Relaxed structures from a DFT study of these cases:
- AlCl3 adsorbed on methylated amorphous SiO2 (a model of SiOCH), with 2.8 Si-CH3 and 1.4 OH per nm²
- the reaction O-H* + AlCl3 → O-AlCl2* + HCl on methylated amorphous SiO2 (a model of SiOCH), with 2.8 Si-CH3 and 1.4 OH per nm²

They can include metastable forms and reference structures, such as a clean host or a free molecule. Learned potentials proposed many of the starting structures, and made any amorphous part.

A slab (AlC4Cl3H20O56Si29), relaxed in r2SCAN+rVV10 with the first 34 atoms held:
113
Lattice="12.0481 0 0 -0.1842 12.0409 0 0 0 30" pbc="T T F"
H 6.495 8.504 6
H 1.397 2.37 6.221
H 5.891 4.253 6.189
H 11.44 11.547 6.236
O 0.269 11.59 6.618
O 0.771 2.226 6.933
O 8.161 3.645 7.092
H 10.634 4.226 7.212
Si 6.606 3.958 7.436
Si 6.571 8.685 7.449
Si 0.771 0.764 7.654
O 7.192 10.182 7.744
H 2.94 4.14 7.884
Si 9.444 3.98 8.027
O 5.941 2.668 8.148
O 7.549 7.546 8.092
O 5.076 8.57 8.086
O 2.237 0.405 8.21
O 6.488 5.182 8.481
O 9.145 0.083 8.704
O 11.695 0.874 8.784
O 9.067 5.368 8.81
O 3.884 10.753 8.875
O 9.703 2.679 8.951
Si 7.654 6.183 8.968
Si 7.948 10.878 9
Si 3.326 0.06 9.346
Si 10.2 1.178 9.301
Si 4.285 9.267 9.312
O 8.806 9.659 9.647
O 2.968 8.441 9.835
O 6.863 11.426 10.101
O 5.329 9.28 10.562
O 2.308 11.819 10.685
Si 3.009 4.299 9.329
O 3.006 5.893 9.459
O 4.473 1.163 9.659
Si 5.358 2.517 9.662
O 4.378 3.746 9.989
O 1.796 3.594 10.145
O 7.321 6.46 10.519
Si 2.852 7.021 10.576
O 6.541 2.63 10.783
O 10.325 1.096 10.907
Si 9.201 9.493 11.219
O 1.411 6.787 11.286
O 10.666 10.063 11.524
O 11.736 3.265 11.556
O 4.148 7.02 11.566
Si 1.315 3.311 11.67
O 9.027 7.978 11.722
Si 7.083 11.473 11.714
Si 10.463 2.355 11.912
O 9.032 3.166 11.866
Si 4.977 8.388 11.915
Si 7.565 2.424 12.018
Si 7.689 7.089 11.955
Si 2.021 0.285 12.143
O 7.924 0.858 12.067
O 8.175 10.367 12.102
O 1.977 1.92 12.202
O 0.326 11.83 12.376
O 6.421 7.959 12.513
O 1.709 4.572 12.636
O 5.853 11.269 12.735
Si 1.165 6.115 12.751
Si 11.441 10.61 12.83
O 3.993 9.219 12.877
O 8.026 5.963 13.038
O 2.77 11.576 13.224
O 10.73 1.835 13.417
O 11.705 6.098 13.353
O 0.227 9.344 13.357
O 7.018 2.794 13.498
H 9.191 3.887 13.743
O 1.93 7.172 13.731
Si 3.36 10.252 13.96
O 10.426 11.281 13.955
Si 10.202 0.726 14.443
Si 1.13 8.457 14.384
Si 5.94 11.262 14.403
O 9.114 4.241 14.64
Si 8.499 5.763 14.588
H 7.052 9.16 14.749
H 8.276 10.414 14.717
O 8.687 1.061 14.819
O 6.146 0.759 14.886
Si 7.268 1.915 14.879
Si 11.323 6.423 14.946
O 2.273 9.474 14.876
O 9.733 6.76 14.972
O 4.534 10.688 14.952
C 7.273 10.182 15.06
H 6.208 5.527 15.426
O 0.084 7.783 15.412
Cl 2.04 1.413 15.692
H 11.454 4.084 15.663
C 7.098 6.079 15.728
H 6.854 7.144 15.706
O 10.967 1 15.923
H 0.892 4.962 16.043
C 11.85 5.032 16.025
H 7.254 10.215 16.152
H 10.449 1.597 16.487
C 7.116 2.803 16.473
H 6.198 3.391 16.506
H 7.957 3.45 16.699
H 7.338 5.823 16.76
Al 0.498 0.665 16.914
H 11.516 5.179 17.054
Cl 0.281 10.637 17.246
H 7.032 2.04 17.251
Cl 12.004 1.897 18.554

A slab (AlC4Cl3H20O56Si29), relaxed in r2SCAN+rVV10 with the first 34 atoms held:
113
Lattice="12.0481 0 0 -0.1842 12.0409 0 0 0 30" pbc="T T F"
H 6.495 8.504 6
H 1.397 2.37 6.221
H 5.891 4.253 6.189
H 11.44 11.547 6.236
O 0.269 11.59 6.618
O 0.771 2.226 6.933
O 8.161 3.645 7.092
H 10.634 4.226 7.212
Si 6.606 3.958 7.436
Si 6.571 8.685 7.449
Si 0.771 0.764 7.654
O 7.192 10.182 7.744
H 2.94 4.14 7.884
Si 9.444 3.98 8.027
O 5.941 2.668 8.148
O 7.549 7.546 8.092
O 5.076 8.57 8.086
O 2.237 0.405 8.21
O 6.488 5.182 8.481
O 9.145 0.083 8.704
O 11.695 0.874 8.784
O 9.067 5.368 8.81
O 3.884 10.753 8.875
O 9.703 2.679 8.951
Si 7.654 6.183 8.968
Si 7.948 10.878 9
Si 3.326 0.06 9.346
Si 10.2 1.178 9.301
Si 4.285 9.267 9.312
O 8.806 9.659 9.647
O 2.968 8.441 9.835
O 6.863 11.426 10.101
O 5.329 9.28 10.562
O 2.308 11.819 10.685
Si 3.02 4.3 9.331
O 3.013 5.893 9.471
O 4.471 1.164 9.662
Si 5.368 2.513 9.67
O 4.388 3.746 9.991
O 1.807 3.595 10.149
O 7.31 6.461 10.517
Si 2.849 7.024 10.583
O 6.536 2.611 10.812
O 10.329 1.092 10.904
Si 9.199 9.476 11.212
O 1.407 6.792 11.29
O 11.729 3.274 11.539
O 10.678 10.032 11.471
O 4.135 7.033 11.583
Si 1.304 3.324 11.666
O 9.019 7.965 11.72
Si 7.092 11.464 11.716
Si 10.466 2.351 11.909
O 9.035 3.156 11.868
Si 4.967 8.403 11.92
Si 7.574 2.405 12.044
Si 7.674 7.085 11.957
Si 2.009 0.296 12.131
O 7.945 0.84 12.078
O 8.183 10.354 12.097
O 1.957 1.93 12.217
O 0.314 11.837 12.343
O 6.408 7.965 12.513
O 1.69 4.579 12.643
O 5.861 11.262 12.738
Si 1.156 6.127 12.758
Si 11.441 10.596 12.771
O 3.969 9.254 12.862
O 7.997 5.961 13.042
O 0.271 9.354 13.286
O 2.732 11.624 13.265
O 10.767 1.818 13.401
O 11.698 6.127 13.357
O 7.071 2.755 13.542
H 9.197 3.905 13.738
O 1.932 7.178 13.742
O 10.406 11.245 13.878
Si 3.352 10.281 13.96
Si 10.262 0.696 14.43
Si 1.132 8.478 14.357
Si 5.97 11.229 14.409
O 9.151 4.272 14.631
Si 8.494 5.773 14.591
H 7.078 9.1 14.615
H 8.28 10.37 14.792
O 6.243 0.711 14.917
O 8.787 1.057 14.894
Si 7.348 1.886 14.936
Si 11.3 6.479 14.945
O 2.255 9.511 14.877
O 4.53 10.714 14.945
O 9.71 6.805 14.951
C 7.26 10.089 15.036
O 0.053 7.859 15.38
H 6.233 5.454 15.469
H 0.12 0.716 15.702
C 7.096 6.063 15.74
H 6.799 7.112 15.685
O 11.218 0.884 15.809
H 11.419 4.173 15.784
H 0.895 5.056 16.029
C 11.852 5.133 16.06
H 7.172 10.027 16.122
C 7.148 2.788 16.507
H 6.184 3.296 16.541
H 7.945 3.495 16.711
H 7.362 5.851 16.776
H 11.572 5.343 17.094
H 7.153 2.036 17.3
Al 10.915 0.748 17.691
Cl 9.271 11.284 17.851
Cl 0.866 0.209 18.132
Cl 10.309 2.655 18.33

A slab (AlC4Cl3H20O56Si29), relaxed in r2SCAN+rVV10 with the first 34 atoms held:
113
Lattice="12.0481 0 0 -0.1842 12.0409 0 0 0 30" pbc="T T F"
H 6.495 8.504 6
H 1.397 2.37 6.221
H 5.891 4.253 6.189
H 11.44 11.547 6.236
O 0.269 11.59 6.618
O 0.771 2.226 6.933
O 8.161 3.645 7.092
H 10.634 4.226 7.212
Si 6.606 3.958 7.436
Si 6.571 8.685 7.449
Si 0.771 0.764 7.654
O 7.192 10.182 7.744
H 2.94 4.14 7.884
Si 9.444 3.98 8.027
O 5.941 2.668 8.148
O 7.549 7.546 8.092
O 5.076 8.57 8.086
O 2.237 0.405 8.21
O 6.488 5.182 8.481
O 9.145 0.083 8.704
O 11.695 0.874 8.784
O 9.067 5.368 8.81
O 3.884 10.753 8.875
O 9.703 2.679 8.951
Si 7.654 6.183 8.968
Si 7.948 10.878 9
Si 3.326 0.06 9.346
Si 10.2 1.178 9.301
Si 4.285 9.267 9.312
O 8.806 9.659 9.647
O 2.968 8.441 9.835
O 6.863 11.426 10.101
O 5.329 9.28 10.562
O 2.308 11.819 10.685
Si 3.018 4.301 9.327
O 3.035 5.896 9.449
O 4.467 1.162 9.656
Si 5.36 2.511 9.662
O 4.379 3.74 9.991
O 1.797 3.617 10.149
O 7.327 6.448 10.525
Si 2.86 7.019 10.566
O 6.528 2.6 10.789
O 10.33 1.11 10.907
O 1.408 6.789 11.248
Si 9.186 9.477 11.217
O 11.716 3.294 11.534
O 10.659 10.052 11.483
O 4.138 7.026 11.576
Si 1.287 3.336 11.662
O 9.016 7.968 11.739
Si 7.087 11.479 11.714
O 9.005 3.176 11.783
Si 10.431 2.397 11.897
Si 4.978 8.391 11.917
Si 7.569 2.433 12.019
Si 7.691 7.055 11.973
Si 2.001 0.305 12.127
O 7.927 0.856 12.101
O 8.169 10.36 12.098
O 1.95 1.941 12.209
O 0.302 11.861 12.352
O 6.413 7.929 12.519
O 1.668 4.594 12.643
Si 1.139 6.147 12.716
O 5.844 11.253 12.716
Si 11.405 10.64 12.781
O 3.977 9.239 12.863
O 8.043 5.921 13.051
O 11.668 6.185 13.284
O 0.221 9.401 13.329
O 2.725 11.618 13.255
O 10.725 1.867 13.397
O 7.013 2.808 13.49
O 1.905 7.206 13.7
Si 3.352 10.276 13.946
O 10.358 11.307 13.875
Si 1.112 8.495 14.344
Si 10.186 0.759 14.413
Si 5.954 11.248 14.384
Si 8.47 5.756 14.619
H 7.089 9.142 14.655
H 8.28 10.426 14.746
O 9.038 4.223 14.784
O 6.2 0.74 14.851
O 8.729 1.158 14.915
Si 7.263 1.955 14.883
Si 11.317 6.471 14.888
O 2.249 9.511 14.866
O 4.527 10.713 14.935
O 9.724 6.745 14.98
C 7.27 10.15 15.032
H 6.169 5.575 15.443
O 0.047 7.847 15.371
H 11.684 4.111 15.503
H 6.772 7.228 15.562
H 9.409 4.007 15.651
C 7.042 6.179 15.695
H -0.005 0.676 15.782
O 11.107 0.919 15.831
H 1.036 5.131 15.839
C -0.056 5.084 15.887
H 7.211 10.132 16.122
H 5.788 3.136 16.345
C 6.836 2.836 16.43
H 7.427 3.699 16.7
H 7.269 6.033 16.752
H 11.711 5.148 16.938
H 6.899 2.109 17.243
Al 10.647 1.101 17.659
Cl 9.943 3.094 17.866
Cl 8.997 11.687 18.03
Cl 0.537 0.764 18.418

A slab (AlC4Cl3H20O56Si29), relaxed in r2SCAN+rVV10 with the first 34 atoms held:
113
Lattice="12.0481 0 0 -0.1842 12.0409 0 0 0 30" pbc="T T F"
H 6.495 8.504 6
H 1.397 2.37 6.221
H 5.891 4.253 6.189
H 11.44 11.547 6.236
O 0.269 11.59 6.618
O 0.771 2.226 6.933
O 8.161 3.645 7.092
H 10.634 4.226 7.212
Si 6.606 3.958 7.436
Si 6.571 8.685 7.449
Si 0.771 0.764 7.654
O 7.192 10.182 7.744
H 2.94 4.14 7.884
Si 9.444 3.98 8.027
O 5.941 2.668 8.148
O 7.549 7.546 8.092
O 5.076 8.57 8.086
O 2.237 0.405 8.21
O 6.488 5.182 8.481
O 9.145 0.083 8.704
O 11.695 0.874 8.784
O 9.067 5.368 8.81
O 3.884 10.753 8.875
O 9.703 2.679 8.951
Si 7.654 6.183 8.968
Si 7.948 10.878 9
Si 3.326 0.06 9.346
Si 10.2 1.178 9.301
Si 4.285 9.267 9.312
O 8.806 9.659 9.647
O 2.968 8.441 9.835
O 6.863 11.426 10.101
O 5.329 9.28 10.562
O 2.308 11.819 10.685
Si 3.021 4.3 9.331
O 3.011 5.893 9.472
O 4.47 1.165 9.662
Si 5.368 2.513 9.67
O 4.39 3.747 9.99
O 1.81 3.591 10.148
O 7.31 6.46 10.517
Si 2.848 7.025 10.585
O 6.534 2.609 10.815
O 10.331 1.094 10.903
Si 9.199 9.476 11.212
O 1.406 6.792 11.293
O 11.729 3.279 11.534
O 10.678 10.031 11.474
O 4.134 7.034 11.585
Si 1.304 3.324 11.664
O 9.019 7.964 11.718
Si 7.093 11.465 11.716
Si 10.465 2.358 11.902
O 9.033 3.16 11.86
Si 4.967 8.404 11.921
Si 7.576 2.404 12.044
Si 7.674 7.086 11.957
Si 2.009 0.294 12.132
O 7.95 0.84 12.076
O 8.181 10.352 12.097
O 1.952 1.929 12.218
O 0.316 11.832 12.348
O 6.408 7.966 12.513
O 1.694 4.577 12.641
O 5.863 11.267 12.739
Si 1.159 6.125 12.761
Si 11.439 10.594 12.777
O 3.971 9.256 12.863
O 7.998 5.963 13.043
O 0.262 9.35 13.298
O 2.734 11.625 13.265
O 10.764 1.826 13.395
O 11.703 6.119 13.367
O 7.08 2.752 13.545
H 9.194 3.908 13.738
O 1.935 7.179 13.741
O 10.402 11.25 13.878
Si 3.354 10.283 13.961
Si 10.269 0.704 14.428
Si 1.133 8.476 14.362
Si 5.971 11.231 14.41
O 9.151 4.274 14.63
Si 8.496 5.776 14.591
H 7.075 9.1 14.628
H 8.281 10.37 14.784
O 6.249 0.712 14.922
O 8.795 1.055 14.904
Si 7.357 1.885 14.94
O 2.256 9.511 14.877
O 4.531 10.717 14.945
Si 11.302 6.473 14.953
O 9.713 6.805 14.951
C 7.262 10.094 15.037
O 0.062 7.848 15.389
H 6.232 5.467 15.47
H 0.162 0.889 15.626
C 7.1 6.068 15.744
H 6.809 7.119 15.695
O 11.253 0.922 15.782
H 11.401 4.166 15.793
H 0.876 5.042 16.064
C 11.834 5.124 16.076
H 7.181 10.043 16.125
C 7.158 2.792 16.509
H 6.206 3.323 16.533
H 7.969 3.481 16.721
H 7.365 5.849 16.778
H 11.537 5.333 17.106
H 7.138 2.041 17.303
Al 11.029 0.678 17.659
Cl 9.523 11.085 17.759
Cl 1.03 0.303 18.032
Cl 10.28 2.499 18.39

A slab (AlC4Cl3H20O56Si29), relaxed in r2SCAN+rVV10 with the first 34 atoms held:
113
Lattice="12.0481 0 0 -0.1842 12.0409 0 0 0 30" pbc="T T F"
H 6.495 8.504 6
H 1.397 2.37 6.221
H 5.891 4.253 6.189
H 11.44 11.547 6.236
O 0.269 11.59 6.618
O 0.771 2.226 6.933
O 8.161 3.645 7.092
H 10.634 4.226 7.212
Si 6.606 3.958 7.436
Si 6.571 8.685 7.449
Si 0.771 0.764 7.654
O 7.192 10.182 7.744
H 2.94 4.14 7.884
Si 9.444 3.98 8.027
O 5.941 2.668 8.148
O 7.549 7.546 8.092
O 5.076 8.57 8.086
O 2.237 0.405 8.21
O 6.488 5.182 8.481
O 9.145 0.083 8.704
O 11.695 0.874 8.784
O 9.067 5.368 8.81
O 3.884 10.753 8.875
O 9.703 2.679 8.951
Si 7.654 6.183 8.968
Si 7.948 10.878 9
Si 3.326 0.06 9.346
Si 10.2 1.178 9.301
Si 4.285 9.267 9.312
O 8.806 9.659 9.647
O 2.968 8.441 9.835
O 6.863 11.426 10.101
O 5.329 9.28 10.562
O 2.308 11.819 10.685
Si 3.017 4.3 9.329
O 3.007 5.893 9.47
O 4.47 1.166 9.661
Si 5.364 2.515 9.668
O 4.386 3.749 9.989
O 1.807 3.586 10.143
O 7.31 6.46 10.517
Si 2.848 7.024 10.583
O 6.535 2.624 10.804
O 10.332 1.099 10.904
Si 9.199 9.48 11.215
O 1.407 6.788 11.292
O 11.728 3.287 11.53
O 10.676 10.027 11.5
O 4.136 7.032 11.581
Si 1.305 3.316 11.66
O 9.016 7.967 11.719
Si 7.091 11.47 11.716
Si 10.467 2.364 11.901
O 9.033 3.165 11.867
Si 4.968 8.402 11.919
Si 7.57 2.413 12.034
Si 7.673 7.088 11.955
Si 2.005 0.284 12.137
O 7.945 0.851 12.054
O 8.181 10.36 12.098
O 1.944 1.92 12.215
O 0.315 11.815 12.349
O 6.409 7.966 12.514
O 1.701 4.568 12.637
O 5.865 11.279 12.744
Si 1.164 6.115 12.758
Si 11.446 10.581 12.804
O 3.981 9.255 12.862
O 7.999 5.964 13.04
O 0.259 9.331 13.323
O 2.736 11.611 13.262
O 10.778 1.835 13.395
O 11.707 6.096 13.366
O 7.058 2.761 13.531
H 9.174 3.906 13.698
O 1.939 7.162 13.741
O 10.415 11.24 13.914
Si 3.356 10.274 13.964
Si 10.266 0.702 14.409
Si 1.143 8.458 14.378
Si 5.964 11.246 14.416
O 9.161 4.262 14.596
Si 8.501 5.765 14.583
H 7.031 9.11 14.702
H 8.273 10.354 14.731
O 8.76 1.025 14.798
O 6.216 0.732 14.926
Si 7.349 1.879 14.913
Si 11.309 6.451 14.95
O 2.28 9.478 14.877
O 4.531 10.715 14.949
O 9.721 6.787 14.957
C 7.262 10.118 15.049
O 0.081 7.806 15.402
H 6.232 5.469 15.457
C 7.113 6.043 15.747
H 6.845 7.101 15.736
O 11.234 0.967 15.77
H 11.585 1.87 15.834
H 11.284 4.165 15.807
H 0.843 4.91 16.002
C 11.813 5.081 16.068
H 7.234 10.123 16.141
C 7.248 2.766 16.506
H 6.331 3.348 16.584
H 8.101 3.41 16.698
H 7.379 5.785 16.772
H 11.585 5.319 17.108
H 7.218 1.995 17.28
Cl 0.468 10.679 17.34
Al 11.328 0.21 17.517
Cl 9.153 11.672 17.898
Cl 12.005 1.969 18.477

A slab (AlC4Cl2H19O56Si29), relaxed in r2SCAN+rVV10 with the first 34 atoms held:
111
Lattice="12.0481 0 0 -0.1842 12.0409 0 0 0 30" pbc="T T F"
H 6.495 8.504 6
H 1.397 2.37 6.221
H 5.891 4.253 6.189
H 11.44 11.547 6.236
O 0.269 11.59 6.618
O 0.771 2.226 6.933
O 8.161 3.645 7.092
H 10.634 4.226 7.212
Si 6.606 3.958 7.436
Si 6.571 8.685 7.449
Si 0.771 0.764 7.654
O 7.192 10.182 7.744
H 2.94 4.14 7.884
Si 9.444 3.98 8.027
O 5.941 2.668 8.148
O 7.549 7.546 8.092
O 5.076 8.57 8.086
O 2.237 0.405 8.21
O 6.488 5.182 8.481
O 9.145 0.083 8.704
O 11.695 0.874 8.784
O 9.067 5.368 8.81
O 3.884 10.753 8.875
O 9.703 2.679 8.951
Si 7.654 6.183 8.968
Si 7.948 10.878 9
Si 3.326 0.06 9.346
Si 10.2 1.178 9.301
Si 4.285 9.267 9.312
O 8.806 9.659 9.647
O 2.968 8.441 9.835
O 6.863 11.426 10.101
O 5.329 9.28 10.562
O 2.308 11.819 10.685
Si 3.017 4.299 9.328
O 3.022 5.895 9.46
O 4.473 1.163 9.66
Si 5.365 2.513 9.669
O 4.383 3.744 9.991
O 1.8 3.605 10.145
O 7.31 6.461 10.518
Si 2.855 7.021 10.574
O 6.533 2.623 10.809
O 10.326 1.091 10.904
Si 9.201 9.485 11.215
O 1.409 6.786 11.275
O 11.724 3.271 11.531
O 10.673 10.041 11.5
O 4.138 7.029 11.579
Si 1.297 3.315 11.659
O 9.022 7.97 11.718
Si 7.088 11.466 11.716
Si 10.463 2.345 11.916
O 9.032 3.16 11.863
Si 4.97 8.399 11.919
Si 7.573 2.41 12.036
Si 7.679 7.092 11.952
Si 2.007 0.29 12.135
O 7.933 0.845 12.064
O 8.169 10.349 12.098
O 1.958 1.925 12.197
O 0.321 11.82 12.354
O 6.411 7.962 12.516
O 1.687 4.572 12.639
Si 1.162 6.121 12.739
O 5.858 11.267 12.743
Si 11.424 10.608 12.812
O 3.978 9.24 12.874
O 8.013 5.969 13.039
O 11.699 6.125 13.34
O 0.23 9.341 13.333
O 2.747 11.609 13.251
O 10.758 1.838 13.408
O 7.07 2.759 13.538
H 9.175 3.875 13.729
O 1.931 7.174 13.725
O 10.404 11.264 13.911
Si 3.353 10.275 13.959
Si 1.131 8.465 14.36
Si 5.96 11.246 14.41
Si 10.322 0.729 14.504
O 9.164 4.264 14.614
Si 8.503 5.762 14.58
H 7.071 9.119 14.694
H 8.276 10.399 14.73
O 8.775 1.026 14.843
O 6.222 0.727 14.926
Si 7.37 1.868 14.912
Si 11.314 6.447 14.925
O 2.255 9.498 14.88
O 9.728 6.775 14.978
C 7.272 10.131 15.047
O 4.528 10.709 14.952
H 6.232 5.463 15.435
O 0.089 7.795 15.407
H 11.392 4.112 15.562
Cl 2.235 2.026 15.681
C 7.102 6.051 15.729
H 6.822 7.105 15.692
O 11.222 0.948 15.814
H 0.884 4.934 15.972
C 11.842 5.019 15.979
H 7.234 10.129 16.139
C 7.214 2.774 16.498
H 6.289 3.348 16.542
Al 0.402 1.758 16.612
H 8.055 3.429 16.704
H 7.354 5.811 16.762
H 11.515 5.134 17.013
H 7.163 2.015 17.283
Cl 0.142 2.275 18.6
